Relaxed structures from a DFT study of the ligand transfer F* + BCl3 → Cl* + BFCl2, which hands Cl to a top Si atom (originally bonded to 3 O and 1 F) on amorphous SiO2 with 4.1 F per nm²

They can include metastable forms and reference structures, such as a clean host or a free molecule. Learned potentials proposed many of the starting structures, and made any amorphous part.

A slab (BCl3F6H6O54Si29), relaxed in r2SCAN+rVV10 with the first 43 atoms held:
99
Lattice="12.0481 0 0 -0.1842 12.0409 0 0 0 27.5" pbc="T T F"
H 6.495 8.504 6
H 1.397 2.37 6.221
H 5.891 4.253 6.189
H 11.44 11.547 6.235
O 0.269 11.591 6.618
O 0.771 2.226 6.933
O 8.161 3.645 7.092
H 10.633 4.226 7.212
Si 6.606 3.958 7.436
Si 6.571 8.685 7.449
Si 0.771 0.764 7.654
O 7.192 10.182 7.743
H 2.94 4.14 7.884
Si 9.444 3.98 8.027
O 5.941 2.668 8.148
O 7.549 7.546 8.092
O 5.076 8.57 8.086
O 2.237 0.405 8.21
O 6.488 5.182 8.481
O 9.145 0.083 8.704
O 11.695 0.874 8.784
O 9.067 5.368 8.81
O 3.884 10.753 8.875
O 9.703 2.679 8.951
Si 7.654 6.183 8.968
Si 7.948 10.878 9
Si 3.326 0.06 9.347
Si 10.2 1.178 9.301
Si 2.994 4.342 9.335
Si 4.285 9.267 9.312
Si 5.335 2.545 9.649
O 8.806 9.659 9.647
O 4.435 1.199 9.654
O 2.707 5.875 9.705
O 2.968 8.441 9.835
O 4.384 3.811 9.963
O 1.833 3.47 10.075
O 6.863 11.426 10.101
O 7.36 6.45 10.524
O 5.329 9.28 10.562
Si 2.962 7.071 10.73
O 2.308 11.819 10.685
O 6.532 2.605 10.753
O 10.303 1.104 10.918
Si 9.24 9.622 11.224
O 11.585 3.347 11.372
O 4.443 6.923 11.372
Si 1.15 3.302 11.523
O 8.936 3.235 11.625
O 9.226 8.066 11.609
O 10.68 10.266 11.571
Si 7.017 11.506 11.711
Si 10.341 2.449 11.844
O 1.752 7.088 11.805
Si 7.989 7.059 11.885
Si 5.263 8.245 11.856
Si 7.553 2.474 11.966
O 7.843 0.885 12.121
O 1.624 1.891 12.136
O 8.092 10.368 12.108
Si 2.113 0.35 12.159
O 1.546 4.545 12.48
O 6.702 7.851 12.482
O 5.609 11.345 12.478
O 11.455 6.134 12.709
O 0.697 11.506 12.732
Si 1.03 6.042 12.82
O 8.702 5.996 12.875
O 4.35 8.852 13.033
Si 11.348 10.738 12.984
O 3.433 0.307 13.101
O 10.459 2.082 13.405
O 7.032 2.939 13.421
Si 10.13 6.091 13.653
Si 4.67 11.87 13.706
O 10.256 11.589 13.827
O 11.643 9.411 13.863
Cl 4.733 5.321 14.205
O 1.486 6.404 14.32
O 5.686 0.97 14.487
Si 9.972 0.956 14.456
F 10.208 4.781 14.522
O 10.145 7.372 14.635
Si 4.184 9.123 14.61
Si 6.996 1.892 14.669
O 8.387 1.059 14.793
O 4.371 10.71 14.792
O 2.741 8.627 15.109
Si 11.081 8.588 15.133
F 5.298 8.382 15.432
Si 1.725 7.448 15.519
F 10.742 1.185 15.802
B 4.48 4.695 15.826
F 6.802 2.726 15.981
Cl 3.364 3.378 16.041
O 0.307 8.065 15.972
F 10.213 9.504 16.061
F 2.332 6.655 16.729
Cl 5.328 5.386 17.164

A slab (BCl3F6H6O54Si29), relaxed in r2SCAN+rVV10 with the first 43 atoms held:
99
Lattice="12.0481 0 0 -0.1842 12.0409 0 0 0 27.5" pbc="T T F"
H 6.495 8.504 6
H 1.397 2.37 6.221
H 5.891 4.253 6.189
H 11.44 11.547 6.235
O 0.269 11.591 6.618
O 0.771 2.226 6.933
O 8.161 3.645 7.092
H 10.633 4.226 7.212
Si 6.606 3.958 7.436
Si 6.571 8.685 7.449
Si 0.771 0.764 7.654
O 7.192 10.182 7.743
H 2.94 4.14 7.884
Si 9.444 3.98 8.027
O 5.941 2.668 8.148
O 7.549 7.546 8.092
O 5.076 8.57 8.086
O 2.237 0.405 8.21
O 6.488 5.182 8.481
O 9.145 0.083 8.704
O 11.695 0.874 8.784
O 9.067 5.368 8.81
O 3.884 10.753 8.875
O 9.703 2.679 8.951
Si 7.654 6.183 8.968
Si 7.948 10.878 9
Si 3.326 0.06 9.347
Si 10.2 1.178 9.301
Si 2.994 4.342 9.335
Si 4.285 9.267 9.312
Si 5.335 2.545 9.649
O 8.806 9.659 9.647
O 4.435 1.199 9.654
O 2.707 5.875 9.705
O 2.968 8.441 9.835
O 4.384 3.811 9.963
O 1.833 3.47 10.075
O 6.863 11.426 10.101
O 7.36 6.45 10.524
O 5.329 9.28 10.562
Si 2.962 7.071 10.73
O 2.308 11.819 10.685
O 6.532 2.605 10.753
O 10.304 1.106 10.918
Si 9.238 9.625 11.226
O 11.586 3.347 11.384
O 4.441 6.92 11.377
Si 1.152 3.299 11.522
O 8.935 3.236 11.634
O 9.225 8.069 11.609
O 10.676 10.269 11.581
Si 7.016 11.509 11.711
Si 10.339 2.448 11.848
O 1.751 7.089 11.804
Si 7.99 7.06 11.884
Si 5.261 8.245 11.855
Si 7.549 2.476 11.97
O 7.843 0.888 12.121
O 1.631 1.887 12.129
O 8.089 10.37 12.109
Si 2.112 0.344 12.162
O 1.564 4.545 12.467
O 6.699 7.846 12.483
O 5.61 11.351 12.482
O 11.473 6.13 12.739
O 0.692 11.506 12.736
Si 1.049 6.037 12.829
O 8.709 5.997 12.867
O 4.342 8.858 13.024
Si 11.346 10.735 12.996
O 3.43 0.294 13.107
O 10.458 2.075 13.408
O 7.017 2.942 13.422
Si 10.131 6.083 13.659
Si 4.671 11.869 13.714
O 10.257 11.585 13.847
O 11.642 9.405 13.87
O 1.551 6.385 14.318
O 5.674 0.978 14.495
Si 9.96 0.956 14.459
F 10.186 4.765 14.515
O 10.137 7.363 14.642
Si 4.18 9.12 14.604
Si 6.985 1.902 14.678
O 8.376 1.061 14.786
O 4.39 10.702 14.799
O 2.735 8.637 15.106
Si 11.089 8.57 15.137
Cl 1.67 2.719 15.283
F 5.283 8.337 15.402
Si 1.749 7.431 15.525
F 10.719 1.198 15.815
F 6.809 2.728 15.994
O 0.314 8.024 15.96
F 10.235 9.485 16.08
F 2.369 6.668 16.743
B 0.941 2.854 16.865
Cl -0.046 4.234 17.241
Cl 1.234 1.625 18.055

A slab (BCl3F6H6O54Si29), relaxed in r2SCAN+rVV10 with the first 43 atoms held:
99
Lattice="12.0481 0 0 -0.1842 12.0409 0 0 0 27.5" pbc="T T F"
H 6.495 8.504 6
H 1.397 2.37 6.221
H 5.891 4.253 6.189
H 11.44 11.547 6.235
O 0.269 11.591 6.618
O 0.771 2.226 6.933
O 8.161 3.645 7.092
H 10.633 4.226 7.212
Si 6.606 3.958 7.436
Si 6.571 8.685 7.449
Si 0.771 0.764 7.654
O 7.192 10.182 7.743
H 2.94 4.14 7.884
Si 9.444 3.98 8.027
O 5.941 2.668 8.148
O 7.549 7.546 8.092
O 5.076 8.57 8.086
O 2.237 0.405 8.21
O 6.488 5.182 8.481
O 9.145 0.083 8.704
O 11.695 0.874 8.784
O 9.067 5.368 8.81
O 3.884 10.753 8.875
O 9.703 2.679 8.951
Si 7.654 6.183 8.968
Si 7.948 10.878 9
Si 3.326 0.06 9.347
Si 10.2 1.178 9.301
Si 2.994 4.342 9.335
Si 4.285 9.267 9.312
Si 5.335 2.545 9.649
O 8.806 9.659 9.647
O 4.435 1.199 9.654
O 2.707 5.875 9.705
O 2.968 8.441 9.835
O 4.384 3.811 9.963
O 1.833 3.47 10.075
O 6.863 11.426 10.101
O 7.36 6.45 10.524
O 5.329 9.28 10.562
Si 2.962 7.071 10.73
O 2.308 11.819 10.685
O 6.532 2.605 10.753
O 10.302 1.104 10.918
Si 9.239 9.625 11.226
O 11.587 3.341 11.385
O 4.44 6.919 11.377
Si 1.153 3.298 11.522
O 8.936 3.233 11.637
O 9.225 8.068 11.608
O 10.678 10.267 11.58
Si 7.016 11.508 11.711
O 1.749 7.093 11.801
Si 10.34 2.444 11.852
Si 7.989 7.061 11.884
Si 5.261 8.244 11.854
Si 7.549 2.475 11.971
O 7.841 0.887 12.122
O 1.638 1.89 12.136
O 8.09 10.369 12.109
Si 2.113 0.344 12.162
O 1.564 4.549 12.462
O 6.699 7.848 12.483
O 5.61 11.347 12.482
O 11.47 6.132 12.731
O 0.69 11.509 12.736
Si 1.045 6.04 12.822
O 8.706 5.999 12.869
O 4.34 8.855 13.025
Si 11.345 10.735 12.996
O 3.429 0.288 13.111
O 10.461 2.069 13.41
O 7.016 2.942 13.423
Si 10.131 6.083 13.656
Si 4.673 11.867 13.715
O 10.254 11.581 13.846
O 11.646 9.405 13.871
O 1.545 6.387 14.313
O 5.676 0.975 14.494
Si 9.963 0.952 14.465
F 10.187 4.762 14.506
O 10.144 7.36 14.643
Si 4.188 9.116 14.605
Si 6.986 1.901 14.679
O 8.377 1.06 14.787
O 4.395 10.698 14.8
O 2.747 8.627 15.118
Si 11.093 8.57 15.137
Cl 1.64 2.873 15.311
F 5.297 8.335 15.397
Si 1.749 7.428 15.522
F 10.72 1.185 15.819
F 6.808 2.725 15.995
O 0.32 8.028 15.962
F 10.239 9.483 16.081
F 2.363 6.641 16.732
B 1.337 3.474 16.923
Cl 11.937 4.379 17.247
Cl 2.486 3.163 18.185
